Relaxed structures from a DFT study of MoO(HCl)(NH2)Cl adsorbed on Mo/N-terminated β-Mo2N(001)

They can include metastable forms and reference structures, such as a clean host or a free molecule. Learned potentials proposed many of the starting structures, and made any amorphous part.

A slab (Cl2H3Mo73N37O), relaxed in rev-vdW-DF2 with the first 72 atoms held:
116
Lattice="12.0037 0 0 -3.0009 9.0027 0 0 0 27.5" pbc="T T F"
Mo 1.511 1.5 6
Mo 7.512 1.5 6
Mo -1.49 4.501 6
Mo 4.511 4.501 6
Mo 1.51 7.502 6
Mo 7.512 7.502 6
N 0.01 0 6.094
N 6.012 0 6.094
N 3.011 3.001 6.094
N 9.013 3.001 6.094
N 0.01 6.002 6.094
N 6.012 6.002 6.094
Mo 4.511 1.5 6.189
Mo 10.513 1.5 6.189
Mo 1.511 4.501 6.189
Mo 7.512 4.501 6.189
Mo -1.49 7.502 6.189
Mo 4.511 7.502 6.189
Mo 3.011 0 7.997
Mo 9.013 0 7.997
Mo 0.01 3.001 7.997
Mo 6.012 3.001 7.997
Mo 3.011 6.002 7.997
Mo 9.013 6.002 7.997
N 1.511 1.5 8.091
N 7.512 1.5 8.091
N -1.49 4.501 8.091
N 4.511 4.501 8.091
N 1.51 7.502 8.091
N 7.512 7.502 8.091
Mo 0.01 0 8.185
Mo 6.012 0 8.185
Mo 3.011 3.001 8.185
Mo 9.013 3.001 8.185
Mo 0.01 6.002 8.185
Mo 6.012 6.002 8.185
Mo 4.511 1.5 9.993
Mo 10.513 1.5 9.993
Mo 1.511 4.501 9.993
Mo 7.512 4.501 9.993
Mo -1.49 7.502 9.993
Mo 4.511 7.502 9.993
N 3.011 0 10.088
N 9.013 0 10.088
N 0.01 3.001 10.088
N 6.012 3.001 10.088
N 3.011 6.002 10.088
N 9.013 6.002 10.088
Mo 1.511 1.5 10.182
Mo 7.512 1.5 10.182
Mo -1.49 4.501 10.182
Mo 4.511 4.501 10.182
Mo 1.51 7.502 10.182
Mo 7.512 7.502 10.182
Mo 0.01 0 11.99
Mo 6.012 0 11.99
Mo 3.011 3.001 11.99
Mo 9.013 3.001 11.99
Mo 0.01 6.002 11.99
Mo 6.012 6.002 11.99
N 4.511 1.5 12.084
N 10.513 1.5 12.084
N 1.511 4.501 12.084
N 7.512 4.501 12.084
N -1.49 7.502 12.084
N 4.511 7.502 12.084
Mo 3.011 0 12.178
Mo 9.013 0 12.178
Mo 0.01 3.001 12.178
Mo 6.012 3.001 12.178
Mo 3.011 6.002 12.178
Mo 9.013 6.002 12.178
N 9.011 3.005 14.029
N 0.022 5.989 14.05
N 6.011 0.005 14.051
Mo 7.527 1.51 14.131
N 3.006 2.999 14.052
Mo 10.51 4.47 14.146
N 6.004 6.018 14.052
Mo 1.523 7.494 14.15
N -2.985 8.994 14.069
Mo 1.496 1.493 14.157
Mo 10.513 1.525 14.249
Mo 4.506 4.502 14.154
Mo -1.492 7.486 14.25
Mo 4.474 7.471 14.25
Mo 7.53 7.507 14.169
Mo 4.511 1.503 14.256
Mo 1.54 4.523 14.252
Mo 7.514 4.522 14.253
Mo 3.029 0.002 15.972
Mo 3.054 3.007 16.047
Mo 6.009 2.99 15.973
Mo 3.022 6 15.975
Mo 6.003 5.956 16.042
Mo 9.018 5.999 15.974
Mo 0.012 6.052 16.039
Mo 2.954 8.974 16.047
Mo 9.029 0.024 16.081
Mo 11.93 0.062 16.095
Mo 0.008 2.978 16.089
N 7.447 1.496 16.236
Mo 9.066 2.968 16.151
N 1.585 1.472 16.271
N -1.474 4.548 16.257
N 7.515 7.431 16.307
N 4.508 4.505 16.354
N 1.518 7.479 16.355
Mo 10.402 1.576 18.07
N 9.038 0.013 18.222
O 9.111 2.868 18.156
Cl 0.241 3.12 18.618
H 6.334 8.115 18.611
H 8.153 0.285 18.667
H 0.974 1.116 18.942
Cl -2.647 8.922 18.907

A slab (Cl2H3Mo73N37O), relaxed in rev-vdW-DF2 with the first 72 atoms held:
116
Lattice="12.0037 0 0 -3.0009 9.0027 0 0 0 27.5" pbc="T T F"
Mo 1.511 1.5 6
Mo 7.512 1.5 6
Mo -1.49 4.501 6
Mo 4.511 4.501 6
Mo 1.51 7.502 6
Mo 7.512 7.502 6
N 0.01 0 6.094
N 6.012 0 6.094
N 3.011 3.001 6.094
N 9.013 3.001 6.094
N 0.01 6.002 6.094
N 6.012 6.002 6.094
Mo 4.511 1.5 6.189
Mo 10.513 1.5 6.189
Mo 1.511 4.501 6.189
Mo 7.512 4.501 6.189
Mo -1.49 7.502 6.189
Mo 4.511 7.502 6.189
Mo 3.011 0 7.997
Mo 9.013 0 7.997
Mo 0.01 3.001 7.997
Mo 6.012 3.001 7.997
Mo 3.011 6.002 7.997
Mo 9.013 6.002 7.997
N 1.511 1.5 8.091
N 7.512 1.5 8.091
N -1.49 4.501 8.091
N 4.511 4.501 8.091
N 1.51 7.502 8.091
N 7.512 7.502 8.091
Mo 0.01 0 8.185
Mo 6.012 0 8.185
Mo 3.011 3.001 8.185
Mo 9.013 3.001 8.185
Mo 0.01 6.002 8.185
Mo 6.012 6.002 8.185
Mo 4.511 1.5 9.993
Mo 10.513 1.5 9.993
Mo 1.511 4.501 9.993
Mo 7.512 4.501 9.993
Mo -1.49 7.502 9.993
Mo 4.511 7.502 9.993
N 3.011 0 10.088
N 9.013 0 10.088
N 0.01 3.001 10.088
N 6.012 3.001 10.088
N 3.011 6.002 10.088
N 9.013 6.002 10.088
Mo 1.511 1.5 10.182
Mo 7.512 1.5 10.182
Mo -1.49 4.501 10.182
Mo 4.511 4.501 10.182
Mo 1.51 7.502 10.182
Mo 7.512 7.502 10.182
Mo 0.01 0 11.99
Mo 6.012 0 11.99
Mo 3.011 3.001 11.99
Mo 9.013 3.001 11.99
Mo 0.01 6.002 11.99
Mo 6.012 6.002 11.99
N 4.511 1.5 12.084
N 10.513 1.5 12.084
N 1.511 4.501 12.084
N 7.512 4.501 12.084
N -1.49 7.502 12.084
N 4.511 7.502 12.084
Mo 3.011 0 12.178
Mo 9.013 0 12.178
Mo 0.01 3.001 12.178
Mo 6.012 3.001 12.178
Mo 3.011 6.002 12.178
Mo 9.013 6.002 12.178
N 3.005 3.007 14.018
N 6.026 5.992 14.045
N 3.016 8.998 14.042
N 0.011 0.004 14.059
Mo 7.494 1.49 14.133
N 9.015 2.999 14.057
Mo 4.494 4.494 14.087
N -0.001 6.021 14.051
Mo 1.52 1.525 14.152
Mo 4.515 1.519 14.247
Mo -1.502 4.509 14.16
Mo 7.557 4.529 14.245
Mo 1.519 7.526 14.156
Mo 7.52 7.493 14.162
Mo 10.513 1.496 14.264
Mo 1.513 4.53 14.252
Mo -1.522 7.477 14.256
Mo 4.518 7.479 14.255
Mo 9.033 0.001 15.975
Mo -0.007 2.993 15.979
Mo 0.015 5.952 16.041
Mo 3.03 5.998 15.97
Mo 6.032 6.012 16.039
Mo 9.02 6.002 15.982
Mo 3.065 0.035 16.111
Mo 5.993 0.046 16.113
Mo 5.95 2.901 16.116
Mo 3.029 2.97 16.127
Mo 9.048 3.013 16.056
Mo 8.974 8.985 16.053
N 7.586 1.496 16.243
N 4.528 4.533 16.216
N 1.439 1.501 16.28
N 1.523 7.444 16.265
N -1.493 4.513 16.357
N 7.521 7.481 16.357
Mo 4.482 1.693 17.977
O 3.212 2.996 18.148
N 0.208 8.996 18.227
H 0.595 8.132 18.622
Cl 3.242 8.969 18.605
H 2.365 0.257 18.746
H 5.946 1.51 20.64
Cl 4.943 2.338 20.662

A slab (Cl2H3Mo73N37O), relaxed in rev-vdW-DF2 with the first 72 atoms held:
116
Lattice="12.0037 0 0 -3.0009 9.0027 0 0 0 27.5" pbc="T T F"
Mo 1.511 1.5 6
Mo 7.512 1.5 6
Mo -1.49 4.501 6
Mo 4.511 4.501 6
Mo 1.51 7.502 6
Mo 7.512 7.502 6
N 0.01 0 6.094
N 6.012 0 6.094
N 3.011 3.001 6.094
N 9.013 3.001 6.094
N 0.01 6.002 6.094
N 6.012 6.002 6.094
Mo 4.511 1.5 6.189
Mo 10.513 1.5 6.189
Mo 1.511 4.501 6.189
Mo 7.512 4.501 6.189
Mo -1.49 7.502 6.189
Mo 4.511 7.502 6.189
Mo 3.011 0 7.997
Mo 9.013 0 7.997
Mo 0.01 3.001 7.997
Mo 6.012 3.001 7.997
Mo 3.011 6.002 7.997
Mo 9.013 6.002 7.997
N 1.511 1.5 8.091
N 7.512 1.5 8.091
N -1.49 4.501 8.091
N 4.511 4.501 8.091
N 1.51 7.502 8.091
N 7.512 7.502 8.091
Mo 0.01 0 8.185
Mo 6.012 0 8.185
Mo 3.011 3.001 8.185
Mo 9.013 3.001 8.185
Mo 0.01 6.002 8.185
Mo 6.012 6.002 8.185
Mo 4.511 1.5 9.993
Mo 10.513 1.5 9.993
Mo 1.511 4.501 9.993
Mo 7.512 4.501 9.993
Mo -1.49 7.502 9.993
Mo 4.511 7.502 9.993
N 3.011 0 10.088
N 9.013 0 10.088
N 0.01 3.001 10.088
N 6.012 3.001 10.088
N 3.011 6.002 10.088
N 9.013 6.002 10.088
Mo 1.511 1.5 10.182
Mo 7.512 1.5 10.182
Mo -1.49 4.501 10.182
Mo 4.511 4.501 10.182
Mo 1.51 7.502 10.182
Mo 7.512 7.502 10.182
Mo 0.01 0 11.99
Mo 6.012 0 11.99
Mo 3.011 3.001 11.99
Mo 9.013 3.001 11.99
Mo 0.01 6.002 11.99
Mo 6.012 6.002 11.99
N 4.511 1.5 12.084
N 10.513 1.5 12.084
N 1.511 4.501 12.084
N 7.512 4.501 12.084
N -1.49 7.502 12.084
N 4.511 7.502 12.084
Mo 3.011 0 12.178
Mo 9.013 0 12.178
Mo 0.01 3.001 12.178
Mo 6.012 3.001 12.178
Mo 3.011 6.002 12.178
Mo 9.013 6.002 12.178
N 0.003 0.018 14.049
N 0.007 6 14.034
N 3.024 8.987 14.047
N 3.02 2.997 14.055
N 9.018 3.005 14.058
Mo 4.511 4.481 14.136
N 6.014 6.002 14.05
Mo 1.494 7.485 14.137
Mo 7.503 7.514 14.15
Mo 1.496 1.54 14.161
Mo 4.517 1.484 14.246
Mo 7.521 1.495 14.153
Mo -1.46 4.508 14.182
Mo 1.493 4.488 14.243
Mo -1.491 7.515 14.249
Mo 4.563 7.545 14.243
Mo 10.482 1.476 14.254
Mo 7.509 4.494 14.26
Mo 3.005 0.005 15.952
Mo 6.022 0.032 16.038
Mo 9.016 -0.001 15.978
Mo 6.026 3.002 15.973
Mo 6.049 6.007 16.045
Mo 8.991 5.998 15.972
Mo 9.01 8.947 16.04
Mo 0.033 3.03 16.073
Mo 2.962 3.033 16.117
Mo 8.974 2.984 16.053
Mo 0.06 5.953 16.147
Mo 2.997 5.986 16.064
N 4.581 4.481 16.246
N 1.492 1.451 16.269
N 10.446 4.514 16.291
N 1.494 7.574 16.252
N 7.52 1.485 16.351
N 7.5 7.508 16.35
Mo 1.645 4.688 18.061
O 2.933 5.955 18.084
N 0.007 5.966 18.284
Cl 3.117 2.773 18.686
H -0.866 5.598 18.674
Cl -0.067 2.669 18.782
H 0.24 6.84 18.769
H 1.254 2.271 18.883

A slab (Cl2H3Mo73N37O), relaxed in rev-vdW-DF2 with the first 72 atoms held:
116
Lattice="12.0037 0 0 -3.0009 9.0027 0 0 0 27.5" pbc="T T F"
Mo 1.511 1.5 6
Mo 7.512 1.5 6
Mo -1.49 4.501 6
Mo 4.511 4.501 6
Mo 1.51 7.502 6
Mo 7.512 7.502 6
N 0.01 0 6.094
N 6.012 0 6.094
N 3.011 3.001 6.094
N 9.013 3.001 6.094
N 0.01 6.002 6.094
N 6.012 6.002 6.094
Mo 4.511 1.5 6.189
Mo 10.513 1.5 6.189
Mo 1.511 4.501 6.189
Mo 7.512 4.501 6.189
Mo -1.49 7.502 6.189
Mo 4.511 7.502 6.189
Mo 3.011 0 7.997
Mo 9.013 0 7.997
Mo 0.01 3.001 7.997
Mo 6.012 3.001 7.997
Mo 3.011 6.002 7.997
Mo 9.013 6.002 7.997
N 1.511 1.5 8.091
N 7.512 1.5 8.091
N -1.49 4.501 8.091
N 4.511 4.501 8.091
N 1.51 7.502 8.091
N 7.512 7.502 8.091
Mo 0.01 0 8.185
Mo 6.012 0 8.185
Mo 3.011 3.001 8.185
Mo 9.013 3.001 8.185
Mo 0.01 6.002 8.185
Mo 6.012 6.002 8.185
Mo 4.511 1.5 9.993
Mo 10.513 1.5 9.993
Mo 1.511 4.501 9.993
Mo 7.512 4.501 9.993
Mo -1.49 7.502 9.993
Mo 4.511 7.502 9.993
N 3.011 0 10.088
N 9.013 0 10.088
N 0.01 3.001 10.088
N 6.012 3.001 10.088
N 3.011 6.002 10.088
N 9.013 6.002 10.088
Mo 1.511 1.5 10.182
Mo 7.512 1.5 10.182
Mo -1.49 4.501 10.182
Mo 4.511 4.501 10.182
Mo 1.51 7.502 10.182
Mo 7.512 7.502 10.182
Mo 0.01 0 11.99
Mo 6.012 0 11.99
Mo 3.011 3.001 11.99
Mo 9.013 3.001 11.99
Mo 0.01 6.002 11.99
Mo 6.012 6.002 11.99
N 4.511 1.5 12.084
N 10.513 1.5 12.084
N 1.511 4.501 12.084
N 7.512 4.501 12.084
N -1.49 7.502 12.084
N 4.511 7.502 12.084
Mo 3.011 0 12.178
Mo 9.013 0 12.178
Mo 0.01 3.001 12.178
Mo 6.012 3.001 12.178
Mo 3.011 6.002 12.178
Mo 9.013 6.002 12.178
N 3.017 2.996 14.015
N 0.004 6.01 14.036
N -0.003 0.015 14.052
N 9.016 3.005 14.057
Mo -1.473 4.52 14.149
Mo 4.516 4.473 14.098
N 6.015 6.001 14.052
Mo 1.487 7.495 14.123
N 3.022 8.992 14.052
Mo 1.524 1.524 14.153
Mo 7.523 1.491 14.16
Mo 1.511 4.486 14.25
Mo 4.556 7.543 14.248
Mo 7.498 7.506 14.162
Mo 4.5 1.483 14.263
Mo 10.483 1.485 14.263
Mo 7.517 4.509 14.263
Mo -1.494 7.528 14.257
Mo 3.008 0.006 15.974
Mo 6.019 0.04 16.041
Mo 9.011 0.006 15.975
Mo 6.02 3.016 15.964
Mo 8.951 2.996 16.05
Mo 6.042 6.025 16.047
Mo 9.004 5.996 15.976
Mo 9.003 8.964 16.039
Mo 0.032 3.048 16.096
Mo 2.947 3.032 16.15
Mo 0.063 5.97 16.119
Mo 2.966 5.959 16.076
N 4.563 4.492 16.206
N 1.514 7.569 16.226
N 1.486 1.449 16.283
N 10.45 4.509 16.256
N 7.514 1.491 16.359
N 7.504 7.515 16.357
H 2.953 6.021 17.875
O 2.894 3.153 18.118
Mo 1.69 4.558 18.093
N 0.093 3.161 18.229
Cl -0.14 6.256 18.527
H 0.39 2.313 18.721
H -0.754 3.522 18.678
Cl 2.192 4.915 20.363

A slab (Cl2H3Mo73N37O), relaxed in rev-vdW-DF2 with the first 72 atoms held:
116
Lattice="12.0037 0 0 -3.0009 9.0027 0 0 0 27.5" pbc="T T F"
Mo 1.511 1.5 6
Mo 7.512 1.5 6
Mo -1.49 4.501 6
Mo 4.511 4.501 6
Mo 1.51 7.502 6
Mo 7.512 7.502 6
N 0.01 0 6.094
N 6.012 0 6.094
N 3.011 3.001 6.094
N 9.013 3.001 6.094
N 0.01 6.002 6.094
N 6.012 6.002 6.094
Mo 4.511 1.5 6.189
Mo 10.513 1.5 6.189
Mo 1.511 4.501 6.189
Mo 7.512 4.501 6.189
Mo -1.49 7.502 6.189
Mo 4.511 7.502 6.189
Mo 3.011 0 7.997
Mo 9.013 0 7.997
Mo 0.01 3.001 7.997
Mo 6.012 3.001 7.997
Mo 3.011 6.002 7.997
Mo 9.013 6.002 7.997
N 1.511 1.5 8.091
N 7.512 1.5 8.091
N -1.49 4.501 8.091
N 4.511 4.501 8.091
N 1.51 7.502 8.091
N 7.512 7.502 8.091
Mo 0.01 0 8.185
Mo 6.012 0 8.185
Mo 3.011 3.001 8.185
Mo 9.013 3.001 8.185
Mo 0.01 6.002 8.185
Mo 6.012 6.002 8.185
Mo 4.511 1.5 9.993
Mo 10.513 1.5 9.993
Mo 1.511 4.501 9.993
Mo 7.512 4.501 9.993
Mo -1.49 7.502 9.993
Mo 4.511 7.502 9.993
N 3.011 0 10.088
N 9.013 0 10.088
N 0.01 3.001 10.088
N 6.012 3.001 10.088
N 3.011 6.002 10.088
N 9.013 6.002 10.088
Mo 1.511 1.5 10.182
Mo 7.512 1.5 10.182
Mo -1.49 4.501 10.182
Mo 4.511 4.501 10.182
Mo 1.51 7.502 10.182
Mo 7.512 7.502 10.182
Mo 0.01 0 11.99
Mo 6.012 0 11.99
Mo 3.011 3.001 11.99
Mo 9.013 3.001 11.99
Mo 0.01 6.002 11.99
Mo 6.012 6.002 11.99
N 4.511 1.5 12.084
N 10.513 1.5 12.084
N 1.511 4.501 12.084
N 7.512 4.501 12.084
N -1.49 7.502 12.084
N 4.511 7.502 12.084
Mo 3.011 0 12.178
Mo 9.013 0 12.178
Mo 0.01 3.001 12.178
Mo 6.012 3.001 12.178
Mo 3.011 6.002 12.178
Mo 9.013 6.002 12.178
N 0.009 0.002 14.048
N 6.015 -0.001 14.035
N -0.001 6.021 14.048
Mo 1.509 1.519 14.117
N 3 3.01 14.052
N 9.014 3 14.058
Mo 4.516 4.471 14.15
N 6.024 5.991 14.054
Mo 1.527 7.518 14.143
Mo 4.531 1.518 14.219
Mo 7.484 1.492 14.165
Mo -1.499 4.512 14.156
Mo 1.507 4.524 14.248
Mo 7.547 4.528 14.25
Mo -1.533 7.469 14.25
Mo 7.526 7.495 14.156
Mo 10.519 1.51 14.265
Mo 4.509 7.484 14.251
Mo -0.004 2.999 15.968
Mo -0.003 5.982 16.039
Mo 3.018 6.006 15.961
Mo 6.016 6.033 16.048
Mo 9.008 5.998 15.981
Mo 6.029 8.998 15.97
Mo 8.983 8.99 16.044
Mo 3.046 0.043 16.088
Mo 5.94 2.916 16.056
Mo 3.092 2.994 16.117
Mo 9.035 3.015 16.056
Mo 5.973 0.076 16.151
N 1.454 1.529 16.219
N 7.582 1.498 16.285
N -1.5 4.517 16.347
N 4.546 4.555 16.277
N 1.532 7.449 16.258
N 7.523 7.495 16.348
O 3.165 0.135 18.071
Mo 4.437 1.448 18.106
N 6.035 0.091 18.282
Cl 2.794 3.25 18.615
H 6.928 0.424 18.659
H 2.772 8.232 18.776
H 4.717 3.821 19.494
Cl 5.835 3.124 19.68
